Relaxed structures: amorphous SiO2/HfO2 with an oxide layer of 75% Tb and 25% Po

Each slab has the added oxide between SiO2 below and HfO2 above. Learned potentials melted, quenched and relaxed it. DFT then relaxed only its middle, for up to 12 steps.

A slab (Hf24O109Po2Si24Tb6), relaxed in r2SCAN:
165
Lattice="10.5 0 0 0 10.5 0 0 0 29" pbc="T T F"
O 6.88 1.986 5.077
O 9.453 3.037 5.067
O 0.9 5.006 5.171
O 8.8 5.603 5.292
O 7.811 8.13 5.313
O 8.746 0.333 5.45
O 3.539 5.602 5.469
O 6.226 5.941 5.571
O 4.389 0.881 5.73
Si 8.409 1.913 5.653
Si 9.922 4.499 5.687
O 1.839 7.519 5.681
O 4.967 3.49 5.776
Si 2.026 5.938 5.934
Si 7.684 6.596 5.914
Si 5.539 1.998 6
O 10.185 8.838 6
O 2.057 10.131 5.982
Si 4.941 5.082 6.087
Si 8.664 9.329 6.061
Si 1.22 8.806 6.424
Si 3.386 0.126 6.771
O 8.416 2.32 7.224
O 10.035 4.465 7.316
O 5.978 1.661 7.546
O 1.813 5.718 7.535
O 7.998 6.759 7.528
O 3.985 9.291 7.457
O 8.048 9.364 7.581
O 4.933 5.23 7.691
O 3.024 1.074 8.015
O 1.264 8.725 8.046
O 1.68 3.224 8.113
Si 0.859 4.606 8.23
O 5.887 7.891 8.24
Si 7.259 2.281 8.34
Si 7.469 8.053 8.38
Si 4.512 8.521 8.758
Si 2.843 2.381 8.909
O 6.77 3.756 8.929
Si 5.279 4.391 9.001
O 4.187 3.233 9.072
O 3.54 7.298 9.178
O 7.688 1.405 9.591
Si 0.761 8.974 9.573
O 9.89 9.757 9.622
O 0.291 4.972 9.667
O 7.822 7.948 9.941
O 4.774 9.42 10.124
O 5.037 5.383 10.299
O 2.639 1.913 10.445
O 0.706 7.514 10.367
O 1.86 9.852 10.437
Si 3.782 6.406 10.496
Si 0.877 5.976 10.765
Hf 8.955 0.611 10.86
O 2.467 5.576 10.927
O 0.223 1.432 10.958
Si 1.675 0.817 11.153
Si 7.816 7.977 11.582
O 3.967 7.479 11.704
Si 4.835 8.878 11.658
O 8.648 9.362 11.986
O 0.148 5.447 12.1
O 6.324 8.498 12.102
O 8.029 6.504 12.184
O 8.553 1.816 12.465
O 2.015 0.675 12.739
Tb 8.285 4.227 12.824
O 4.13 9.676 12.898
Po 3.749 4.203 13.58
O 6.405 3.745 13.72
Si 0.556 5.466 13.685
Si 3.229 0.342 13.786
Tb 8.374 0.078 14.042
O 1.731 4.397 13.955
O 4.258 6.089 13.955
O 3.964 1.732 14.127
O 1.043 6.955 14.106
Tb 3.047 7.834 14.252
O 6.46 0.738 14.382
O 9.66 5.126 14.421
O 8.508 8.387 14.754
Hf 5.802 2.376 15.046
Po 6.819 7.156 15.065
O 2.786 9.935 15.066
O 4.052 3.87 15.527
O 9.256 0.984 15.815
Tb 10.054 7.238 15.935
O 5.979 8.704 15.927
O 0.264 9.358 16.11
O 2.969 7.154 16.346
O 5.788 5.712 16.427
O 6.922 2.562 16.594
O 8.022 6.725 16.729
Si 9.916 0.016 16.859
Hf 3.899 5.461 17.018
Tb 2.188 9.249 17.343
O 0.548 0.618 17.947
O 3.161 0.709 17.922
O 3.047 3.776 17.922
O 0.443 7.496 17.945
Tb 6.78 9.116 18.029
O 0.322 3.517 18.083
O 8.892 9.995 18.076
O 5.406 7.382 18.227
O 5.9 0.615 18.349
O 5.507 4.145 18.301
Hf 6.828 5.854 18.301
Hf 1.901 2.272 18.429
Hf 6.827 2.496 18.529
O 8.062 4.338 18.787
O 3.366 5.878 19.111
O 8.018 7.363 19.191
O 3.176 9.099 19.385
Hf 4.339 0.457 19.638
O 8.493 1.934 19.552
Hf 9.766 3.791 19.64
Hf 9.94 7.403 19.627
Hf 9.836 0.473 19.745
Hf 4.193 4.033 19.793
Hf 4.311 7.521 19.846
O 3.119 2.238 20.023
O 0.511 2.073 20.208
O 5.605 2.319 20.222
O 0.104 5.595 20.213
O 0.187 9.196 20.247
O 5.633 9.229 20.211
O 5.672 5.713 20.287
O 4.428 0.436 21.888
O 9.677 0.434 21.885
O 4.427 3.934 21.889
O 9.676 3.929 21.881
O 4.427 7.434 21.888
O 9.675 7.432 21.881
O 1.707 0.433 22.079
O 6.957 0.438 22.083
O 1.707 3.935 22.076
O 6.956 3.936 22.082
O 1.706 7.433 22.081
O 6.956 7.437 22.088
Hf 0.592 2.183 22.362
Hf 5.841 2.187 22.372
Hf 0.594 5.682 22.363
Hf 5.844 5.686 22.373
Hf 0.594 9.183 22.364
Hf 5.845 9.188 22.371
Hf 3.18 0.433 23.471
Hf 8.431 0.436 23.471
Hf 3.178 3.933 23.471
Hf 8.432 3.933 23.469
Hf 3.18 7.433 23.473
Hf 8.434 7.434 23.472
O 4.477 2.184 23.848
O 9.729 2.184 23.841
O 4.478 5.685 23.847
O 9.73 5.682 23.838
O 4.478 9.183 23.844
O 9.73 9.179 23.84
O 2.035 2.186 23.888
O 7.286 2.187 23.896
O 2.035 5.683 23.893
O 7.288 5.685 23.899
O 2.035 9.184 23.894
O 7.288 9.19 23.898

A slab (Hf24O109Po2Si24Tb6), relaxed in r2SCAN:
165
Lattice="10.5 0 0 0 10.5 0 0 0 30" pbc="T T F"
O 8.882 0.385 5.271
O 0.942 1.291 5.364
O 3.593 0.827 5.498
O 0.524 9.231 5.493
O 6.196 0.616 5.583
O 0.556 6.672 5.725
Si 10.387 0.167 5.851
O 2.601 3.229 6.006
Si 7.65 1.052 6.116
Si 2.325 1.642 6.107
O 7.774 2.646 6.064
O 9.667 4.363 6.222
O 2.803 8.039 6.23
Si 1.197 8.036 6.346
O 5.389 7.23 6.413
Si 4.857 0.524 6.481
O 7.023 5.058 6.487
Si 8.195 3.984 6.843
O 4.294 5.002 6.817
Si 0.125 5.529 6.791
Si 5.708 5.776 7.074
Si 4.173 8.086 7.09
Si 2.924 4.26 7.221
O 4.696 9.592 7.183
O 10.269 0.291 7.461
O 1.544 5.079 7.451
O 7.701 0.554 7.668
O 2.305 1.253 7.71
O 4.858 1.587 7.739
O 9.619 6.216 7.885
O 0.794 8.129 7.943
O 8.339 3.732 8.439
O 8.791 8.791 8.365
Si 8.999 10.402 8.371
Si 3.509 1.893 8.617
O 3.242 3.494 8.626
O 3.883 7.493 8.584
Si 9.894 7.629 8.622
O 5.988 5.991 8.662
Si 4.829 6.672 9.643
O 9.238 0.308 9.897
Si 8.372 3.918 10.042
O 3.483 1.292 10.066
O 10.273 7.497 10.208
O 9.184 5.25 10.37
O 3.896 5.681 10.491
O 5.519 7.705 10.678
O 6.892 3.689 10.771
O 7.706 8.985 11.008
O 9.048 2.798 11.071
O 1.325 5.473 11.072
Si 10.352 6.114 11.066
Po 4.536 10.354 11.106
O 7.13 0.996 11.338
O 2.881 9.402 11.347
Si 8.401 10.424 11.255
O 3.01 3.464 11.602
Si 2.842 5.068 11.561
Si 7.542 2.519 11.765
Si 6.558 8.193 11.847
Tb 1.023 10.025 12.368
O 7.23 6.89 12.511
O 9.364 10.48 12.496
O 4.42 1.347 12.604
O 9.897 6.354 12.599
O 1.722 1.471 12.809
Si 3.056 2.328 12.772
O 5.793 9.273 12.781
O 3.079 5.56 13.087
O 7.505 2.615 13.36
Si 8.518 6.619 13.448
O 1.695 9.02 14.053
O 3.264 3.133 14.188
Po 9.502 3.599 14.215
O 8.243 5.191 14.22
Si 3.723 4.748 14.387
O 5.306 4.869 14.43
O 8.785 7.827 14.428
Tb 5.813 0.727 14.58
O 3.847 10.491 15.085
Si 2.469 9.623 15.306
O 0.096 4.499 15.7
O 8.554 2.968 15.821
O 3.05 5.197 15.766
O 1.558 0.313 16.02
O 5.43 2.299 16.043
Tb 6.579 4.289 16.003
O 6.921 9.914 16.065
Hf 8.207 8.425 16.235
O 2.704 8.373 16.354
Tb 1.458 6.214 16.632
O 7.238 6.655 16.568
Tb 3.303 1.74 16.761
O 9.979 9.062 16.783
Hf 9.943 3.426 17.511
Hf 0.185 0.254 17.564
O 1.113 2.153 17.757
O 4.174 0.014 17.903
O 9.017 1.464 17.875
O 0.969 4.664 18.204
O 8.556 4.713 18.232
O 5.805 4.877 18.161
Tb 6.276 10.185 18.243
Hf 3.33 8.694 18.29
O 7.901 8.473 18.37
Hf 6.677 6.694 18.483
O 2.124 7.05 18.526
O 5.237 8.034 18.494
O 1.668 9.921 18.593
O 3.613 2.951 18.679
O 6.505 1.768 18.92
Hf 5.418 3.341 19.341
O 9.91 6.803 19.588
O 9.972 3.025 19.748
Hf 1.788 3.496 19.716
O 9.959 0.012 19.772
Hf 8.41 1.624 19.878
Hf 9.147 4.971 20.187
Hf 9.008 8.574 20.175
O 3.034 5.079 20.298
Hf 1.413 6.712 20.356
O 7.449 6.716 20.395
O 2.999 8.713 20.374
O 7.436 10.238 20.398
O 7.402 3.489 20.495
Hf 1.423 10.189 20.533
O 2.256 1.58 20.567
O 0.579 4.942 20.881
O 0.428 8.485 21.018
O 4.946 3.286 21.369
O 4.942 6.847 21.631
O 4.91 10.367 21.62
O 8.377 1.573 22.054
O 8.391 5.109 22.129
O 8.342 8.535 22.107
Hf 3.773 1.575 22.17
Hf 3.873 5.116 22.174
O 2.476 6.829 22.219
Hf 3.996 8.583 22.218
O 2.598 3.365 22.297
O 2.513 10.299 22.304
Hf 6.854 3.332 22.488
Hf 6.853 6.836 22.487
Hf 6.853 10.333 22.491
O 5.963 1.583 23.113
O 10.439 3.324 23.144
O 5.965 5.084 23.105
O 10.438 6.829 23.147
O 5.963 8.583 23.114
O 10.437 10.327 23.155
Hf 9.377 5.082 23.847
Hf 9.375 1.581 23.86
Hf 9.375 8.582 23.856
O 3.016 1.579 24.033
O 3.018 5.083 24.032
O 3.02 8.582 24.044
Hf 1.689 3.329 24.08
Hf 1.69 6.83 24.082
Hf 1.69 10.327 24.086
O 8.161 3.331 24.207
O 8.159 6.826 24.203
O 8.159 10.327 24.213
O 0.65 1.582 24.929
O 0.65 5.077 24.92
O 0.649 8.576 24.927

A slab (Hf24O109Po2Si24Tb6), relaxed in r2SCAN:
165
Lattice="10.5 0 0 0 10.5 0 0 0 29" pbc="T T F"
O 8.595 2.858 5.114
O 0.786 3.398 5.29
O 10.207 0.818 5.379
O 5.875 2.416 5.436
O 2.65 5.409 5.453
O 3.262 2.797 5.589
Si 10.053 2.413 5.717
O 3.583 8.041 5.662
O 1.741 9.798 5.655
O 4.184 0.282 5.875
Si 7.246 3.088 6.016
Si 2.167 3.931 5.994
Si 4.482 1.883 6.12
O 9.866 8.601 6.073
O 5.073 6.066 6.227
Si 0.245 10.005 6.189
O 7.181 4.684 6.298
Si 3.532 6.531 6.266
O 7.477 7.368 6.264
Si 3.209 9.513 6.25
Si 6.567 6.095 6.801
Si 8.673 8.107 7.097
O 10.048 2.59 7.327
O 7.49 2.323 7.425
O 2.063 4.099 7.628
O 4.572 2.184 7.709
O 2.935 6.519 7.787
O 0.291 10.341 7.779
O 3.147 9.309 7.852
O 8.343 9.506 7.891
Si 8.811 2.454 8.347
O 6.499 6.269 8.422
O 8.938 7.068 8.366
Si 2.335 5.307 8.699
Si 9.527 10.202 8.789
O 9.035 1.126 9.245
O 0.811 5.66 9.216
Si 4.516 1.742 9.26
Si 7.777 6.649 9.402
Si 3.159 9.61 9.425
O 8.588 3.553 9.463
O 3.292 0.719 9.559
O 5.837 1.158 9.995
O 4.258 3.131 9.977
O 3.14 5.305 10.094
O 1.812 9.058 10.089
O 9.787 9.342 10.122
O 4.367 8.877 10.225
O 8.815 5.787 10.343
Si 10.421 5.874 10.519
O 7.173 7.625 10.534
Si 3.532 4.054 11.036
Si 0.53 8.846 11.013
O 0.302 7.238 11.326
Si 6.162 1.051 11.605
O 2.225 3.285 11.612
Tb 8.37 3.594 11.595
O 0.052 4.727 11.667
Si 4.758 8.949 11.8
O 7.599 1.603 11.949
O 5.988 9.99 12.02
Si 6.922 7.091 12.066
O 4.538 4.396 12.235
O 7.07 5.48 12.184
O 10.282 2.347 12.389
Si 0.872 3.533 12.441
O 5.37 7.56 12.375
O 5.003 1.822 12.521
O 0.582 9.415 12.499
O 3.444 9.484 12.596
O 7.915 7.635 13.234
Si 5.005 3.24 13.316
O 2.204 6.187 13.492
O 6.575 3.479 13.739
Tb 0.015 0.64 13.833
Tb 0.488 7.377 13.878
O 1.136 3.877 13.981
Si 3.042 9.819 14.136
O 9.035 4.865 14.311
O 2.191 0.679 14.41
Po 7.094 5.315 14.53
O 4.038 3.482 14.573
O 9.458 9.377 14.741
O 2.079 8.63 14.803
Po 7.441 9.308 14.764
Hf 2.746 5.051 14.966
O 4.4 9.548 15.023
O 10.396 2.036 15.615
Hf 10.369 3.988 15.684
O 0.835 6.083 15.834
O 4.033 6.334 15.873
O 7.008 7.87 16.115
Hf 3.534 8.223 16.297
O 7.034 4.428 16.357
O 1.792 3.872 16.466
O 7.397 10.487 16.48
Tb 1.895 1.629 16.678
O 2.669 10.032 17.142
O 9.889 4.53 17.621
Tb 6.376 2.699 17.82
O 4.699 4.155 17.845
Tb 6.04 5.971 17.765
O 4.922 8.136 17.803
Hf 0.826 5.995 17.949
O 0.344 0.582 17.996
O 2.406 7.537 18.047
O 10.335 7.852 17.993
Hf 6.607 9.416 17.965
O 5.398 0.623 18.061
Hf 1.255 9.332 18.399
O 8.295 2.226 18.701
O 7.335 7.496 18.747
O 2.835 2.149 18.767
O 7.226 4.555 19.037
O 2.076 5.131 19.168
O 8.103 9.837 19.234
Hf 4.033 0.719 19.506
Hf 9.489 0.861 19.452
Hf 3.654 4.008 19.453
Hf 9.047 4.088 19.452
Hf 3.902 7.87 19.581
Hf 9.033 7.907 19.554
O 10.024 6.007 19.83
O 2.668 9.564 19.798
O 4.768 6.039 19.852
O 5.103 2.447 20.025
O 5.232 9.387 20.01
O 10.387 2.568 20.09
O 10.454 9.457 20.058
O 3.92 0.736 21.657
O 9.17 0.742 21.651
O 3.916 4.239 21.654
O 9.165 4.241 21.652
O 3.919 7.739 21.657
O 9.168 7.733 21.654
O 6.447 0.736 21.843
O 6.443 4.236 21.845
O 6.445 7.736 21.845
O 1.196 0.734 21.853
O 1.194 4.236 21.857
O 1.196 7.73 21.855
Hf 0.081 2.485 22.138
Hf 5.33 2.485 22.135
Hf 0.079 5.983 22.144
Hf 5.329 5.986 22.134
Hf 0.083 9.483 22.137
Hf 5.329 9.486 22.139
Hf 2.667 0.733 23.242
Hf 7.917 0.736 23.234
Hf 2.668 4.234 23.243
Hf 7.914 4.235 23.235
Hf 2.667 7.732 23.244
Hf 7.914 7.734 23.236
O 3.96 2.485 23.608
O 9.208 2.488 23.607
O 3.963 5.986 23.611
O 9.209 5.985 23.616
O 3.96 9.488 23.614
O 9.209 9.489 23.604
O 1.518 2.484 23.669
O 6.766 2.486 23.661
O 1.52 5.983 23.675
O 6.767 5.986 23.66
O 1.518 9.482 23.667
O 6.768 9.486 23.662

A slab (Hf24O109Po2Si24Tb6), relaxed in r2SCAN:
165
Lattice="10.5 0 0 0 10.5 0 0 0 29" pbc="T T F"
O 2.804 2.815 5.107
O 8.186 3.61 5.089
O 4.209 0.537 5.318
O 5.684 2.677 5.255
O 9.304 6.249 5.345
O 0.268 4.088 5.428
O 7.726 0.898 5.473
O 0.856 7.983 5.53
Si 4.201 2.12 5.68
Si 7.235 2.443 5.763
Si 9.264 4.665 5.762
O 3.549 8.567 5.838
O 8.827 8.846 5.771
O 6.186 9.282 5.751
Si 1.425 3.113 5.999
Si 9.853 7.605 6.081
Si 4.667 9.713 6.139
Si 7.643 9.903 6.164
O 0.707 1.694 6.393
Si 2.077 8.446 6.513
O 1.689 9.894 7.118
O 4.124 2.274 7.286
O 8.797 4.752 7.316
O 7.365 2.613 7.385
O 1.978 3.761 7.384
Si 0.971 0.713 7.676
O 2.145 7.383 7.746
O 10.065 7.369 7.708
O 4.688 10.034 7.727
O 7.71 10.076 7.775
Si 2.926 2.761 8.253
Si 7.881 3.848 8.303
O 10.11 0.345 8.438
O 1.993 1.491 8.683
Si 0.854 7.152 8.711
Si 8.694 10.294 9.028
O 7.011 4.981 9.084
O 0.949 5.603 9.218
Si 4.353 9.845 9.311
O 8.744 3.161 9.503
O 3.365 3.62 9.538
O 2.784 9.749 9.721
O 4.997 8.431 9.831
O 4.872 0.696 10.015
O 7.875 0.777 10.036
O 0.948 8.052 10.026
O 8.994 9.031 10.011
O 9.287 6.06 10.27
Si 7.729 5.691 10.387
O 4.603 5.785 10.532
Si 0.24 5.415 10.664
Si 4.115 4.219 10.849
O 6.95 7.016 10.77
Si 1.761 9.213 10.833
Si 5.347 7.237 10.871
Si 8.839 3.384 11.101
O 5.228 3.062 11.152
O 10.384 3.884 11.307
O 0.483 10.129 11.347
Si 4.861 1.484 11.457
Si 9.609 9.207 11.529
Si 7.706 0.826 11.642
O 7.772 4.534 11.551
O 1.153 5.94 11.812
O 8.542 2.162 12.101
O 6.202 0.837 12.161
O 3.216 4.408 12.169
O 2.479 8.773 12.194
O 3.522 1.249 12.284
O 8.482 10.101 12.337
O 5.048 7.549 12.406
O 9.739 7.94 12.483
Tb 3.013 6.691 12.769
Tb 1.446 3.947 13.398
Tb 2.407 0.178 13.835
Po 7.321 7.91 13.973
O 1.226 6.069 14.239
O 5.859 2.559 14.339
O 8.505 6.38 14.44
Hf 10.367 7.609 14.473
O 0.637 9.466 14.465
O 0.936 1.991 14.557
Po 7.582 3.246 14.88
O 3.718 6.565 14.86
O 2.757 3.977 15.13
O 8.652 8.879 15.098
O 3.586 9.198 15.135
O 5.965 7.896 15.527
O 7.946 1.424 15.641
Si 4.349 7.829 15.621
O 3.422 1.221 15.695
Tb 9.833 0.181 15.866
Hf 2.154 5.77 16.178
Hf 1.918 2.532 16.302
O 0.781 7.482 16.317
Tb 5.458 1.524 16.4
O 0.687 4.351 16.402
O 6.603 3.759 16.568
O 1.281 0.596 16.899
O 3.695 7.777 17.123
Hf 2.822 9.789 17.089
O 3.691 5.269 17.382
O 4.658 10.293 17.716
O 9.57 9.512 17.763
O 4.447 2.715 17.94
O 9.226 3.033 17.894
Hf 5.474 4.516 18.041
O 9.38 6.221 18.08
Hf 10.498 4.509 18.339
Hf 0.231 7.818 18.294
O 1.677 3.026 18.46
O 1.564 6.12 18.5
O 5.629 6.429 18.596
O 1.942 8.841 18.587
Hf 3.607 6.707 19.03
O 7.078 0.908 19.129
O 6.908 4.246 19.409
O 7.021 8.747 19.407
Tb 7.706 6.505 19.549
Hf 5.434 9.989 19.538
Hf 8.644 9.958 19.507
Hf 8.239 2.72 19.567
Hf 3.271 2.828 19.599
O 4.078 4.651 19.907
O 9.614 8.167 20.028
O 4.378 8.308 20.025
O 4.304 1.152 20.107
O 9.532 1.173 20.101
O 9.55 4.421 20.11
O 3.028 2.902 21.709
O 8.278 2.91 21.712
O 3.033 6.408 21.708
O 8.281 6.407 21.714
O 3.031 9.914 21.712
O 8.282 9.907 21.713
O 0.306 2.908 21.908
O 5.556 2.905 21.906
O 0.309 6.406 21.902
O 5.559 6.408 21.91
O 0.308 9.907 21.91
O 5.561 9.908 21.903
Hf 4.442 1.156 22.196
Hf 9.694 1.157 22.196
Hf 4.446 4.657 22.192
Hf 9.692 4.657 22.197
Hf 4.447 8.158 22.194
Hf 9.695 8.156 22.197
Hf 1.78 2.906 23.296
Hf 7.027 2.906 23.296
Hf 1.781 6.405 23.291
Hf 7.031 6.406 23.299
Hf 1.78 9.907 23.298
Hf 7.03 9.907 23.296
O 0.632 1.157 23.724
O 3.073 1.158 23.672
O 5.881 1.156 23.723
O 8.322 1.159 23.667
O 0.634 4.659 23.722
O 3.075 4.656 23.662
O 5.882 4.657 23.721
O 8.324 4.659 23.672
O 0.634 8.154 23.723
O 3.075 8.159 23.664
O 5.883 8.16 23.724
O 8.325 8.157 23.67

A slab (Hf24O109Po2Si24Tb6), relaxed in r2SCAN:
165
Lattice="10.5 0 0 0 10.5 0 0 0 29" pbc="T T F"
O 7.322 1.73 5.175
O 6.641 9.567 5.255
O 9.236 10.458 5.284
O 7.495 7.1 5.441
O 0.609 8.67 5.4
O 7.77 4.581 5.493
O 1.306 0.767 5.643
Si 7.697 0.242 5.727
O 10.034 6.24 5.706
O 4.83 7.526 5.843
O 2.22 6.694 5.9
Si 0.179 10.134 5.938
Si 6.352 8.117 5.987
O 3.028 2.708 6.114
Si 7.357 3.101 6.081
Si 8.454 5.959 6.083
O 4.219 4.967 6.203
Si 0.727 7.261 6.201
Si 3.73 6.478 6.467
O 5.844 3.1 6.699
Si 1.938 1.7 6.816
Si 4.263 3.494 6.87
O 8.655 2.882 7.01
O 7.672 0.173 7.361
O 0.671 2.4 7.616
O 6.643 8.289 7.57
O 0.143 10.117 7.568
O 8.443 6.073 7.716
O 0.541 7.594 7.801
O 2.887 0.908 7.902
O 3.634 6.554 8.065
Si 9.725 2.888 8.197
Si 7.491 9.409 8.37
O 3.903 3.24 8.462
Si 0.024 8.908 8.649
O 10.012 4.357 8.832
O 8.926 8.84 8.9
Si 3.711 1.722 9.026
O 5.045 0.817 9.121
Si 9.073 5.644 9.157
O 9.251 1.987 9.5
Si 4.168 7.014 9.5
O 4.498 8.617 9.454
O 5.345 5.936 9.824
O 6.796 9.681 9.802
O 0.983 9.278 9.863
O 10.058 6.663 10.01
Si 5.225 9.949 9.973
O 7.819 5.404 10.133
O 3.056 1.691 10.511
O 2.993 6.948 10.587
Si 6.452 5.639 10.987
Si 9.203 1.741 11.12
Si 0.724 9.763 11.367
O 10.26 0.525 11.476
O 7.774 0.994 11.54
O 4.734 10.348 11.502
Si 10.394 6.768 11.591
Si 3.395 0.812 11.844
O 6.25 7.063 11.821
Si 2.82 6.202 12.015
O 2.151 10.215 12.02
O 9.359 2.985 12.089
O 6.466 4.479 12.114
O 3.66 4.871 12.086
O 1.202 5.982 12.09
O 0.129 8.398 12.095
O 9.175 6.279 12.488
Si 7.342 0.13 12.799
O 7.764 9.145 13.027
O 3.624 1.687 13.147
O 3.243 7.23 13.235
Tb 4.774 3.714 13.479
Tb 8.477 4.397 13.518
Po 5.719 7.499 13.692
O 6.582 0.905 13.918
Tb 9.373 7.751 14.251
O 7.331 6.648 14.519
Po 2.566 9.269 14.478
O 4.876 5.847 14.59
O 2.652 4.046 14.665
O 6.739 3.737 14.796
O 1.171 7.933 15.004
O 1.693 0.484 15.132
O 9.713 5.615 15.196
Hf 2.419 2.305 15.527
Tb 2.713 6.025 15.529
O 8.807 9.02 15.822
Tb 7.108 1.786 15.867
O 9.149 2.487 15.875
O 4.321 2.24 16.049
O 3.777 8.65 16.003
Tb 6.338 5.41 16.285
O 4.246 5.41 17.125
Hf 9.871 5.67 17.13
O 1.377 2.747 17.15
O 1.452 5.429 17.383
O 7.986 6.339 17.441
O 8.366 0.55 17.518
O 5.849 0.384 17.561
Hf 9.867 1.993 17.637
O 6.511 3.407 17.612
Hf 9.503 9.254 17.555
O 0.454 0.174 17.664
O 0.022 7.511 17.72
O 5.709 7.573 17.663
Hf 4.575 9.179 17.9
Hf 4.707 2.13 18.038
O 9.65 3.951 18.233
O 3.405 0.681 18.407
Si 4.141 5.19 18.716
O 3.542 3.624 18.826
O 2.795 8.745 18.759
Hf 1.43 3.996 19.009
O 8.144 8.944 19.053
Hf 1.68 0.14 19.245
Hf 7.164 0.332 19.229
Hf 7.073 7.192 19.163
Hf 1.435 7.278 19.216
Hf 7.58 3.791 19.382
O 8.481 1.985 19.461
O 5.553 5.424 19.515
O 2.955 5.917 19.484
O 0.782 2.056 19.591
O 5.832 2.001 19.725
O 5.641 9.213 19.688
O 0.399 5.582 19.763
O 8.116 5.61 19.821
O 0.439 9.065 19.757
O 6.857 0.315 21.347
O 6.855 3.818 21.347
O 6.857 7.315 21.345
O 1.608 0.315 21.357
O 1.607 3.813 21.354
O 1.609 7.319 21.352
O 4.33 0.319 21.539
O 9.583 0.316 21.547
O 4.326 3.816 21.538
O 9.581 3.817 21.546
O 4.331 7.317 21.546
O 9.579 7.319 21.541
Hf 0.198 2.067 21.838
Hf 5.446 2.068 21.826
Hf 0.194 5.569 21.832
Hf 5.444 5.566 21.828
Hf 0.198 9.066 21.837
Hf 5.446 9.068 21.826
Hf 2.864 0.316 22.938
Hf 8.11 0.315 22.933
Hf 2.86 3.815 22.936
Hf 8.107 3.816 22.933
Hf 2.86 7.316 22.937
Hf 8.107 7.316 22.931
O 1.565 2.068 23.314
O 6.814 2.069 23.3
O 1.562 5.571 23.305
O 6.81 5.567 23.303
O 1.568 9.065 23.312
O 6.814 9.067 23.301
O 4.01 2.067 23.355
O 9.255 2.066 23.359
O 4.004 5.562 23.357
O 9.252 5.569 23.356
O 4.01 9.069 23.356
O 9.256 9.064 23.36
